Relaxed structures: I-42d AgInSe2(101) on P3121 GeO2(10-10)

2 cells of AgInSe2(101) on 3 of GeO2(10-10), with [1-1-1] along [1-21-3]; the film is strained by +2.5% and +0.1% in the plane and −1.5% along its normal. The learned potential PET-MAD placed the film on the substrate, for up to three pairs of terminations. DFT then relaxed up to 6 Å on each side of the interface, with the rest of the substrate held and the rest of the film rigid, and the same atoms of each slab alone.

The interface (20 Ag, 45 Ge, 20 In, 90 O and 40 Se atoms), relaxed in r2SCAN+rVV10:
215
Lattice="4.9275 5.6507 0 -9.855 5.6507 0 0 0 60.48" pbc="T T F"
O -0.936 3.279 7.085
O -6.414 6.126 7.12
O -1.487 6.126 7.12
O 3.441 6.126 7.12
O -5.864 8.929 7.085
O -0.936 8.929 7.085
Ge -0.784 1.817 8.022
Ge -6.486 4.616 8.008
Ge -1.559 4.616 8.008
Ge 3.369 4.616 8.008
Ge -5.712 7.468 8.022
Ge -0.784 7.468 8.022
O 0.864 1.375 8.371
O -4.063 7.026 8.371
O 0.864 7.026 8.371
O -3.207 4.321 8.5
O 1.721 4.321 8.5
O -3.207 9.972 8.5
Ge -8.94 5.577 9.386
Ge -4.013 5.577 9.386
Ge 0.915 5.577 9.386
O -5.634 4.967 9.541
O -0.706 4.967 9.541
O 4.221 4.967 9.541
O -1.467 2.227 9.561
O -6.394 7.878 9.561
O -1.467 7.878 9.561
O -8.238 6.052 10.891
O -3.311 6.052 10.891
O 1.617 6.052 10.891
Ge -2.273 1.804 11.043
Ge -7.2 7.455 11.043
Ge -2.273 7.455 11.043
O -3.22 3.222 11.39
O 1.708 3.222 11.39
O -3.22 8.873 11.39
O -1.168 1.395 12.345
O -6.095 7.046 12.345
O -1.168 7.046 12.345
O -5.486 4.255 12.697
O -0.559 4.255 12.697
O -5.486 9.906 12.697
Ge -3.827 3.767 12.931
Ge 1.1 3.767 12.931
Ge -3.827 9.418 12.931
Ge -6.291 5.651 13.388
Ge -1.364 5.651 13.388
Ge 3.564 5.651 13.388
O -7.95 5.162 13.622
O -3.022 5.162 13.622
O 1.905 5.162 13.622
O -3.632 2.372 13.974
O 1.296 2.372 13.974
O -3.632 8.023 13.974
O -0.737 0.488 14.941
O -5.665 6.139 14.941
O -0.737 6.139 14.941
Ge 0.264 1.884 15.293
Ge -4.664 7.534 15.293
Ge 0.264 7.534 15.293
O -5.665 3.279 15.645
O -0.737 3.279 15.645
O -5.665 8.93 15.645
O -8.559 7.046 16.612
O -3.632 7.046 16.612
O 1.296 7.046 16.612
O -3.022 4.255 16.964
O 1.905 4.255 16.964
O -3.022 9.906 16.964
Ge -6.291 3.767 17.198
Ge -1.364 3.767 17.198
Ge -6.291 9.418 17.198
Ge -8.755 5.651 17.655
Ge -3.827 5.651 17.655
Ge 1.1 5.651 17.655
O -5.486 5.162 17.889
O -0.559 5.162 17.889
O 4.369 5.162 17.889
O -1.168 2.372 18.241
O -6.095 8.023 18.241
O -1.168 8.023 18.241
O -8.129 6.139 19.208
O -3.201 6.139 19.208
O 1.727 6.139 19.208
Ge -2.2 1.884 19.56
Ge -7.128 7.534 19.56
Ge -2.2 7.534 19.56
O -3.201 3.279 19.912
O 1.727 3.279 19.912
O -3.201 8.93 19.912
O -1.168 1.395 20.88
O -6.095 7.046 20.88
O -1.168 7.046 20.88
O -5.486 4.255 21.231
O -0.559 4.255 21.231
O -5.486 9.906 21.231
Ge -3.827 3.767 21.465
Ge 1.1 3.767 21.465
Ge -3.827 9.418 21.465
Ge 3.555 5.644 21.91
Ge -6.283 5.651 21.921
Ge -1.357 5.656 21.922
O -3.015 5.165 22.133
O -7.936 5.149 22.169
O 1.899 5.162 22.154
O 1.354 2.338 22.456
O -3.65 8.028 22.499
O -3.693 2.417 22.571
O -0.722 0.463 23.451
O -5.623 6.121 23.468
O -0.775 6.177 23.477
Ge 0.327 1.82 23.765
Ge -4.664 7.537 23.824
Ge 0.208 7.569 23.896
O -0.625 3.267 24.032
O -5.682 8.893 24.24
O -0.82 8.93 24.331
O -8.476 6.897 25.043
O 1.33 6.972 25.111
O -3.524 7.132 25.094
O -2.987 4.274 25.265
Ge -1.34 3.721 25.551
O 1.884 4.173 25.659
Ge -6.299 9.302 25.832
Ge -6.141 3.793 25.967
Ge -3.594 5.696 26.071
O -2.902 9.928 26.13
O -0.619 5.171 26.248
Ge 1.075 5.632 26.202
Ge -8.823 5.718 26.288
O 4.318 5.135 26.392
O -5.314 5.322 26.39
O -1.233 2.358 26.576
O -6.125 7.995 26.907
O -0.703 8.145 26.96
Se -2.995 5.964 28.318
Se -8.706 6.832 28.375
In -5.544 6.8 28.414
In -1.482 2.066 28.547
Se 1.427 5.985 28.539
In -0.855 7.532 28.901
Se -6.08 4.519 29.741
In -3.691 10.498 30.112
Se -1.557 3.697 30.439
Se -5.261 8.505 30.467
Ag -3.945 3.314 31.392
Ag 2.162 3.348 31.405
Se -0.986 7.18 31.662
Se -8.847 6.751 31.9
Ag -1.545 1.956 32.328
Ag -3.536 7.533 32.356
Se -4.871 5.3 33.077
Se 2.52 5.3 33.077
In -7.334 5.845 33.755
In 0.058 5.845 33.755
Se -1.194 3.639 34.399
Se -3.658 9.29 34.399
In -3.67 4.12 35.062
In -6.134 9.77 35.062
Se -7.357 7.552 35.723
Se 0.034 7.552 35.723
Ag -0.016 2.371 36.414
Ag -2.48 8.022 36.414
Se -3.719 5.781 37.072
Se 3.672 5.781 37.072
Ag -6.21 6.316 37.776
Ag 1.181 6.316 37.776
Se -0.104 4.096 38.431
Se -2.568 9.747 38.431
In -2.567 4.641 39.108
In -5.03 10.292 39.108
Se -3.818 2.435 39.753
Se -6.282 8.086 39.753
In 1.097 2.916 40.415
In -1.367 8.567 40.415
Se -0.127 0.697 41.076
Se -2.59 6.348 41.076
Ag -5.104 6.818 41.768
Ag 2.287 6.818 41.768
Se -6.343 4.577 42.425
Se 1.048 4.577 42.425
Ag -8.835 5.112 43.13
Ag -1.443 5.112 43.13
Se -2.728 2.892 43.785
Se -5.192 8.543 43.785
In -5.191 3.437 44.462
In 2.2 3.437 44.462
Se 0.949 1.232 45.107
Se -1.515 6.882 45.107
In -1.527 1.712 45.769
In -3.991 7.363 45.769
Se -5.214 5.144 46.43
Se 2.177 5.144 46.43
Ag -7.728 5.614 47.121
Ag -0.337 5.614 47.121
Se -1.576 3.373 47.779
Se -4.04 9.024 47.779
Ag -4.067 3.909 48.484
Ag 3.324 3.909 48.484
Se -7.773 7.342 49.126
Se -0.381 7.342 49.126
In -0.352 2.296 49.803
In -2.815 7.946 49.803
Se -4.123 5.75 50.399
Se 3.268 5.75 50.399
In -6.577 6.278 51.206
In 0.814 6.278 51.206
Se -0.59 4.069 51.719
Se -3.054 9.72 51.719
Ag -3.342 3.915 52.012
Ag -5.806 9.566 52.012
Ag 1.386 2.96 52.732
Ag -1.077 8.611 52.732
Se -6.364 7.516 53.437
Se 1.027 7.517 53.437

The strained slab of I-42d AgInSe2(101) alone (20 Ag, 20 In and 40 Se atoms), relaxed in r2SCAN+rVV10:
80
Lattice="4.9275 5.6507 0 -9.855 5.6507 0 0 0 40.32" pbc="T T F"
Se 0.132 0.944 7.371
Se -2.334 6.596 7.371
Se -6.037 4.745 8.316
Se 1.356 4.746 8.316
In -4.473 6.736 8.682
In 2.921 6.735 8.681
In -8.414 5.328 9.168
In -1.022 5.327 9.168
Se -2.448 3.227 10.001
Se -4.912 8.878 10.001
Ag -5.076 3.671 10.519
Ag 2.314 3.671 10.52
Se -8.469 6.954 11.233
Se -1.078 6.955 11.233
Ag -1.108 1.909 11.877
Ag -3.573 7.559 11.876
Se -4.823 5.321 12.589
Se 2.568 5.321 12.589
In -7.285 5.866 13.267
In 0.106 5.866 13.267
Se -1.145 3.66 13.912
Se -3.609 9.311 13.912
In -3.622 4.14 14.574
In -6.085 9.791 14.574
Se -7.309 7.573 15.235
Se 0.082 7.573 15.235
Ag 0.032 2.392 15.926
Ag -2.432 8.043 15.926
Se -3.67 5.802 16.584
Se 3.721 5.802 16.584
Ag -6.162 6.337 17.288
Ag 1.229 6.337 17.288
Se -0.056 4.117 17.943
Se -2.519 9.768 17.943
In -2.518 4.662 18.62
In -4.982 10.313 18.62
Se -3.769 2.456 19.265
Se -6.233 8.107 19.265
In 1.145 2.937 19.927
In -1.318 8.588 19.927
Se -0.078 0.718 20.588
Se -2.542 6.369 20.588
Ag -5.056 6.839 21.28
Ag 2.336 6.839 21.28
Se -6.294 4.598 21.938
Se 1.097 4.598 21.938
Ag -8.786 5.133 22.642
Ag -1.395 5.133 22.642
Se -2.68 2.913 23.297
Se -5.144 8.564 23.297
In -5.142 3.458 23.974
In 2.249 3.458 23.974
Se 0.998 1.253 24.619
Se -1.466 6.903 24.619
In -1.479 1.733 25.281
In -3.942 7.384 25.281
Se -5.166 5.165 25.942
Se 2.225 5.165 25.942
Ag -7.68 5.635 26.634
Ag -0.289 5.635 26.634
Se -1.527 3.394 27.291
Se -3.991 9.045 27.291
Ag -4.019 3.929 27.996
Ag 3.372 3.929 27.996
Se -7.724 7.363 28.638
Se -0.333 7.363 28.638
In -0.303 2.317 29.315
In -2.767 7.967 29.315
Se -4.074 5.771 29.911
Se 3.317 5.771 29.911
In -6.529 6.299 30.718
In 0.863 6.299 30.718
Se -0.542 4.09 31.232
Se -3.005 9.741 31.232
Ag -3.293 3.936 31.524
Ag -5.757 9.586 31.524
Ag 1.435 2.981 32.244
Ag -1.029 8.631 32.244
Se -6.315 7.537 32.949
Se 1.076 7.537 32.949

The interface (20 Ag, 45 Ge, 20 In, 90 O and 40 Se atoms), relaxed in r2SCAN+rVV10:
215
Lattice="4.9275 5.6507 0 -9.855 5.6507 0 0 0 60.48" pbc="T T F"
O -0.936 3.279 7.053
O -6.414 6.126 7.087
O -1.487 6.126 7.087
O 3.441 6.126 7.087
O -5.864 8.929 7.053
O -0.936 8.929 7.053
Ge -0.784 1.817 7.99
Ge -6.486 4.616 7.976
Ge -1.559 4.616 7.976
Ge 3.369 4.616 7.976
Ge -5.712 7.468 7.99
Ge -0.784 7.468 7.99
O 0.864 1.375 8.338
O -4.063 7.026 8.338
O 0.864 7.026 8.338
O -3.207 4.321 8.467
O 1.721 4.321 8.467
O -3.207 9.972 8.467
Ge -8.94 5.577 9.354
Ge -4.013 5.577 9.354
Ge 0.915 5.577 9.354
O -1.467 2.227 9.529
O -5.634 4.967 9.509
O -0.706 4.967 9.509
O 4.221 4.967 9.509
O -6.394 7.878 9.529
O -1.467 7.878 9.529
O -8.238 6.052 10.859
O -3.311 6.052 10.859
O 1.617 6.052 10.859
Ge -2.273 1.804 11.01
Ge -7.2 7.455 11.01
Ge -2.273 7.455 11.01
O -3.22 3.222 11.357
O 1.708 3.222 11.357
O -3.22 8.873 11.357
O -1.168 1.395 12.313
O -6.095 7.046 12.313
O -1.168 7.046 12.313
O -5.486 4.255 12.664
O -0.559 4.255 12.664
O -5.486 9.906 12.664
Ge -3.827 3.767 12.899
Ge 1.1 3.767 12.899
Ge -3.827 9.418 12.899
Ge -6.291 5.651 13.355
Ge -1.364 5.651 13.355
Ge 3.564 5.651 13.355
O -7.95 5.162 13.589
O -3.022 5.162 13.589
O 1.905 5.162 13.589
O -3.632 2.372 13.941
O 1.296 2.372 13.941
O -3.632 8.023 13.941
O -0.737 0.488 14.909
O -5.665 6.139 14.909
O -0.737 6.139 14.909
Ge 0.264 1.884 15.261
Ge -4.664 7.534 15.261
Ge 0.264 7.534 15.261
O -5.665 3.279 15.612
O -0.737 3.279 15.612
O -5.665 8.93 15.612
O -8.559 7.046 16.58
O -3.632 7.046 16.58
O 1.296 7.046 16.58
O -3.022 4.255 16.932
O 1.905 4.255 16.932
O -3.022 9.906 16.932
Ge -6.291 3.767 17.166
Ge -1.364 3.767 17.166
Ge -6.291 9.418 17.166
Ge -8.755 5.651 17.622
Ge -3.827 5.651 17.622
Ge 1.1 5.651 17.622
O -5.486 5.162 17.857
O -0.559 5.162 17.857
O 4.369 5.162 17.857
O -1.168 2.372 18.209
O -6.095 8.023 18.209
O -1.168 8.023 18.209
O -8.129 6.139 19.176
O -3.201 6.139 19.176
O 1.727 6.139 19.176
Ge -2.2 1.884 19.528
Ge -7.128 7.534 19.528
Ge -2.2 7.534 19.528
O -3.201 3.279 19.88
O 1.727 3.279 19.88
O -3.201 8.93 19.88
O -1.168 1.395 20.847
O -6.095 7.046 20.847
O -1.168 7.046 20.847
O -5.486 4.255 21.199
O -0.559 4.255 21.199
O -5.486 9.906 21.199
Ge -3.827 3.767 21.433
Ge 1.1 3.767 21.433
Ge -3.827 9.418 21.433
Ge 3.561 5.638 21.85
Ge -6.281 5.651 21.884
Ge -1.338 5.654 21.893
O 1.885 5.215 22.013
O -7.942 5.177 22.082
O -3.012 5.2 22.063
O 1.206 2.404 22.527
O -3.711 8.12 22.602
O -3.699 2.599 22.726
O -0.68 0.419 23.366
O -5.567 6.08 23.405
O -0.624 6.123 23.406
Ge 0.127 1.9 23.807
Ge -4.76 7.561 23.885
O -1.115 3.093 24.168
Ge -4.305 2.867 24.336
O -5.97 8.737 24.268
O -1.024 9.04 24.388
O 1.457 4.307 24.634
Ge 0.314 5.606 24.791
O -3.678 7.06 25.198
O 0.979 1.457 25.273
O -3.341 4.125 25.311
O 1.069 7.118 25.274
Ge 2.922 3.849 25.533
O -3.382 10.017 25.581
Ge -1.57 3.547 25.822
Ge -6.626 3.997 25.927
O 3.734 5.37 25.891
O -0.826 5.137 26.026
O -5.773 5.557 26.212
Ge -9.362 5.665 26.171
Ge -4.038 5.687 26.22
O 2.605 3.044 27.004
O -1.428 2.534 27.15
O -1.293 8.644 27.247
Ag 0.686 3.105 28.125
Ag -4.013 2.992 28.198
Se -2.846 5.356 28.184
Se -9.159 5.528 28.52
Ag -5.586 9.043 28.504
Ag -6.716 4.301 29.019
Se 1.11 6.444 29.489
Se -6.222 6.86 29.699
In -1.307 0.781 30.093
In -3.83 6.367 30.411
Se -0.057 3.016 30.687
Se -2.393 8.426 31.022
In 0.118 7.884 31.424
In -7.508 8.13 31.597
Se 3.703 4.679 32.11
Se -3.718 4.496 32.202
Ag -1.21 4.119 32.868
Ag -3.674 9.77 32.868
Se -7.363 6.36 33.526
Se 0.028 6.36 33.526
Ag -4.871 5.825 34.231
Ag 2.52 5.825 34.231
Se -1.122 2.394 34.885
Se -3.586 8.045 34.885
In 1.34 1.849 35.563
In -1.124 7.5 35.563
Se -4.8 4.055 36.207
Se 2.591 4.055 36.207
In -2.324 3.574 36.869
In -4.787 9.225 36.869
Se -8.491 5.793 37.53
Se -1.1 5.793 37.53
Ag -5.977 5.323 38.222
Ag 1.414 5.323 38.222
Se -2.275 1.913 38.88
Se -4.739 7.564 38.88
Ag 0.217 1.378 39.584
Ag -2.247 7.029 39.584
Se -5.889 3.598 40.239
Se 1.502 3.598 40.239
In -3.427 3.053 40.916
In -5.891 8.704 40.916
Se -2.176 5.259 41.561
Se -4.64 10.909 41.561
In -7.091 4.778 42.223
In 0.301 4.778 42.223
Se -5.867 6.997 42.884
Se 1.524 6.997 42.884
Ag -0.89 0.876 43.576
Ag -3.353 6.527 43.576
Se 0.349 3.117 44.233
Se -2.115 8.768 44.233
Ag -7.014 8.232 44.938
Ag 0.377 8.232 44.938
Se -3.265 4.802 45.593
Se 4.126 4.802 45.593
In -0.803 4.257 46.27
In -3.267 9.907 46.27
Se -6.943 6.462 46.915
Se 0.448 6.462 46.915
In -4.467 5.982 47.577
In 2.925 5.982 47.577
Se -0.779 2.55 48.238
Se -3.243 8.2 48.238
Ag 1.747 2.1 48.968
Ag -0.717 7.75 48.968
Se -4.437 4.35 49.598
Se 2.954 4.35 49.598
Ag -2.039 3.454 50.398
Ag -4.503 9.104 50.398
Se -8.142 5.805 50.789
Se -0.751 5.805 50.789
In -5.65 5.445 51.656
In 1.741 5.445 51.656
In 0.438 1.919 52.134
In -2.026 7.57 52.134
Se -2.084 1.969 52.557
Se -4.548 7.62 52.557
Se -5.622 3.602 53.436
Se 1.77 3.602 53.436

The strained slab of I-42d AgInSe2(101) alone (20 Ag, 20 In and 40 Se atoms), relaxed in r2SCAN+rVV10:
80
Lattice="4.9275 5.6507 0 -9.855 5.6507 0 0 0 40.32" pbc="T T F"
Se -2.63 5.548 7.387
Se 4.761 5.548 7.386
Ag -3.226 3.243 8.055
Ag -5.69 8.893 8.055
Ag -0.73 4.626 8.82
Ag -3.194 10.277 8.819
Se -6.253 6.689 9.069
Se 1.138 6.69 9.069
In -3.699 6.225 9.606
In 3.693 6.226 9.605
Se -0.019 2.78 10.426
Se -2.483 8.431 10.425
In -7.363 8.018 11.03
In 0.027 8.018 11.03
Se -3.74 4.61 11.678
Se 3.651 4.61 11.678
Ag -1.247 4.109 12.373
Ag -3.71 9.76 12.373
Se -7.399 6.351 13.03
Se -0.008 6.351 13.03
Ag -4.908 5.815 13.735
Ag 2.484 5.815 13.735
Se -1.159 2.384 14.39
Se -3.623 8.035 14.39
In 1.303 1.84 15.067
In -1.16 7.49 15.067
Se -4.836 4.045 15.712
Se 2.555 4.045 15.712
In -2.36 3.565 16.374
In -4.824 9.215 16.374
Se -8.528 5.783 17.035
Se -1.136 5.783 17.035
Ag -6.014 5.313 17.727
Ag 1.377 5.313 17.727
Se -2.312 1.903 18.384
Se -4.775 7.554 18.384
Ag 0.18 1.368 19.089
Ag -2.284 7.019 19.089
Se -5.926 3.588 19.743
Se 1.465 3.588 19.743
In -3.464 3.043 20.421
In -5.927 8.694 20.421
Se -2.212 5.249 21.065
Se -4.676 10.899 21.065
In -7.127 4.768 21.728
In 0.264 4.768 21.728
Se -5.904 6.987 22.389
Se 1.488 6.987 22.389
Ag -0.926 0.866 23.08
Ag -3.39 6.517 23.08
Se 0.313 3.107 23.738
Se -2.151 8.758 23.738
Ag -7.051 8.223 24.442
Ag 0.341 8.223 24.442
Se -3.302 4.792 25.097
Se 4.089 4.792 25.097
In -0.84 4.247 25.774
In -3.303 9.898 25.774
Se -6.979 6.452 26.419
Se 0.412 6.452 26.419
In -4.503 5.972 27.081
In 2.888 5.972 27.081
Se -0.816 2.54 27.742
Se -3.28 8.191 27.742
Ag 1.711 2.09 28.472
Ag -0.753 7.741 28.472
Se -4.474 4.34 29.103
Se 2.917 4.34 29.103
Ag -2.076 3.444 29.902
Ag -4.54 9.095 29.902
Se -8.178 5.795 30.294
Se -0.787 5.795 30.294
In -5.687 5.435 31.161
In 1.704 5.435 31.161
In 0.402 1.909 31.638
In -2.062 7.56 31.638
Se -2.12 1.959 32.062
Se -4.584 7.61 32.062
Se -5.658 3.592 32.94
Se 1.733 3.592 32.94

The interface (20 Ag, 45 Ge, 20 In, 90 O and 40 Se atoms), relaxed in r2SCAN+rVV10:
215
Lattice="4.9275 5.6507 0 -9.855 5.6507 0 0 0 60.48" pbc="T T F"
O 1.283 1.756 6.688
O -3.645 7.407 6.688
O 1.282 7.407 6.688
O -3.048 4.441 7.092
O 1.879 4.442 7.092
O -3.048 10.092 7.092
Ge -8.735 6.028 7.569
Ge -3.807 6.028 7.569
Ge 1.12 6.028 7.569
Ge -6.495 4.082 7.829
Ge -1.567 4.082 7.829
Ge 3.36 4.082 7.829
O -5.455 5.41 7.942
O -0.527 5.41 7.942
O 4.401 5.41 7.942
O -1.136 2.586 8.522
O -6.064 8.236 8.522
O -1.136 8.236 8.522
O -8.028 6.108 9.245
O -3.101 6.108 9.245
O 1.827 6.108 9.245
Ge -2.217 1.862 9.739
Ge -7.145 7.513 9.739
Ge -2.217 7.513 9.739
O -3.201 3.269 10.104
O 1.727 3.269 10.104
O -3.201 8.92 10.104
O -1.175 1.383 11.049
O -6.102 7.033 11.049
O -1.175 7.033 11.049
O -5.481 4.265 11.406
O -0.553 4.265 11.406
O -5.481 9.915 11.406
Ge -3.828 3.767 11.655
Ge 1.099 3.767 11.655
Ge -3.828 9.418 11.655
Ge -6.291 5.651 12.105
Ge -1.364 5.651 12.105
Ge 3.564 5.651 12.105
O -7.95 5.162 12.339
O -3.022 5.162 12.339
O 1.905 5.162 12.339
O -3.632 2.372 12.691
O 1.296 2.372 12.691
O -3.632 8.023 12.691
O -0.737 0.488 13.658
O -5.665 6.139 13.658
O -0.737 6.139 13.658
Ge 0.264 1.884 14.01
Ge -4.664 7.534 14.01
Ge 0.264 7.534 14.01
O -5.665 3.279 14.362
O -0.737 3.279 14.362
O -5.665 8.93 14.362
O -8.559 7.046 15.329
O -3.632 7.046 15.329
O 1.296 7.046 15.329
O -3.022 4.255 15.681
O 1.905 4.255 15.681
O -3.022 9.906 15.681
Ge -6.291 3.767 15.915
Ge -1.364 3.767 15.915
Ge -6.291 9.418 15.915
Ge -8.755 5.651 16.372
Ge -3.827 5.651 16.372
Ge 1.1 5.651 16.372
O -5.486 5.162 16.606
O -0.559 5.162 16.606
O 4.369 5.162 16.606
O -1.168 2.372 16.958
O -6.095 8.023 16.958
O -1.168 8.023 16.958
O -8.129 6.139 17.926
O -3.201 6.139 17.926
O 1.727 6.139 17.926
Ge -2.2 1.884 18.277
Ge -7.128 7.534 18.277
Ge -2.2 7.534 18.277
O -3.201 3.279 18.629
O 1.727 3.279 18.629
O -3.201 8.93 18.629
O -1.168 1.395 19.597
O -6.095 7.046 19.597
O -1.168 7.046 19.597
O -5.486 4.255 19.948
O -0.559 4.255 19.948
O -5.486 9.906 19.948
Ge -3.827 3.767 20.183
Ge 1.1 3.767 20.183
Ge -3.827 9.418 20.183
Ge -6.291 5.651 20.639
Ge -1.364 5.651 20.639
Ge 3.564 5.651 20.639
O -7.95 5.162 20.874
O -3.022 5.162 20.874
O 1.905 5.162 20.874
O -3.632 2.372 21.225
O 1.296 2.372 21.225
O -3.632 8.023 21.225
O -0.685 0.449 22.18
O -5.632 6.136 22.188
O -0.81 6.156 22.195
Ge 0.329 1.817 22.561
Ge 0.386 7.376 22.551
Ge -4.586 7.488 22.589
O -0.602 3.215 23.045
O -5.532 8.892 23.085
O -0.462 8.736 23.241
O 1.587 6.498 23.439
O -3.427 6.936 23.79
O -8.408 6.974 23.796
O -2.778 9.928 24.341
O -2.807 4.161 24.498
Ge -1.142 3.636 24.652
Ge -6.088 3.729 24.682
Ge -5.979 9.339 24.719
O 2.201 4.155 24.928
Ge 1.27 5.648 24.931
Ge -8.495 5.706 24.988
Ge -3.572 5.656 24.969
O -0.356 5.087 25.216
O -5.242 5.175 25.192
O -5.176 10.763 25.351
O -0.921 2.181 25.624
O -5.593 7.857 25.578
O 1.343 7.013 26.011
O -1.189 8.22 25.986
O -7.864 6.389 26.455
O -3.086 6.261 26.567
Ge -2.148 1.884 26.887
Ge -6.333 7.082 26.973
Ge -2.425 7.834 27.155
O -2.352 3.473 27.473
O -3.562 9.06 27.483
Se 2.564 5.545 28.217
O -6.399 8.265 28.247
Se -5.641 5.19 28.347
In -3.094 4.835 28.743
In -4.923 9.831 28.869
Se -1.542 6.95 29.235
Se 0.676 1.081 29.358
In 1.17 6.637 30.132
In -6.753 6.901 30.142
Se -2.999 3.31 30.908
Ag -0.505 2.427 31.243
Se -5.219 8.697 31.18
Ag -2.602 8.216 31.356
Se 0.667 4.856 31.947
Se -6.662 4.953 32.039
Ag 3.091 4.44 32.864
Ag -4.323 4.46 32.975
Se -0.364 0.904 33.437
Se -2.828 6.555 33.437
In -7.757 6.01 34.115
In -0.366 6.01 34.115
Se -4.042 2.565 34.759
Se -6.505 8.216 34.759
In -1.565 2.085 35.422
In -4.029 7.735 35.422
Se -0.342 4.303 36.083
Se -2.805 9.954 36.083
Ag -5.219 3.833 36.774
Ag 2.172 3.833 36.774
Se -3.98 6.074 37.432
Se 3.411 6.074 37.432
Ag -8.88 5.539 38.136
Ag -1.489 5.539 38.136
Se -7.595 7.759 38.791
Se -0.204 7.759 38.791
In -2.669 1.563 39.468
In -5.133 7.214 39.468
Se -1.418 3.769 40.113
Se -3.881 9.419 40.113
In 1.059 3.288 40.775
In -1.405 8.939 40.775
Se -5.109 5.507 41.436
Se 2.282 5.507 41.436
Ag -2.595 5.037 42.128
Ag -5.059 10.688 42.128
Se 1.107 1.627 42.785
Se -1.356 7.278 42.785
Ag -6.256 6.743 43.49
Ag 1.135 6.743 43.49
Se -2.507 3.312 44.145
Se -4.971 8.963 44.145
In -0.045 2.767 44.822
In -2.509 8.418 44.822
Se -6.185 4.973 45.467
Se 1.207 4.973 45.467
In -3.708 4.492 46.129
In 3.683 4.492 46.129
Se -0.021 1.06 46.79
Se -2.485 6.711 46.79
Ag -7.362 6.241 47.482
Ag 0.029 6.241 47.482
Se -3.66 2.831 48.139
Se -6.123 8.482 48.139
Ag -1.168 2.296 48.844
Ag -3.632 7.946 48.844
Se -7.318 4.513 49.486
Se 0.073 4.513 49.486
In -4.884 3.908 50.163
In 2.507 3.909 50.163
Se -3.576 6.105 50.759
Se 3.815 6.105 50.759
In -8.514 5.577 51.566
In -1.122 5.577 51.566
Se -7.109 7.786 52.079
Se 0.282 7.786 52.079
Ag -1.894 2.289 52.372
Ag -4.357 7.94 52.372
Ag 0.769 3.244 53.092
Ag -1.694 8.895 53.092
Se -1.335 4.338 53.797
Se -3.799 9.989 53.797
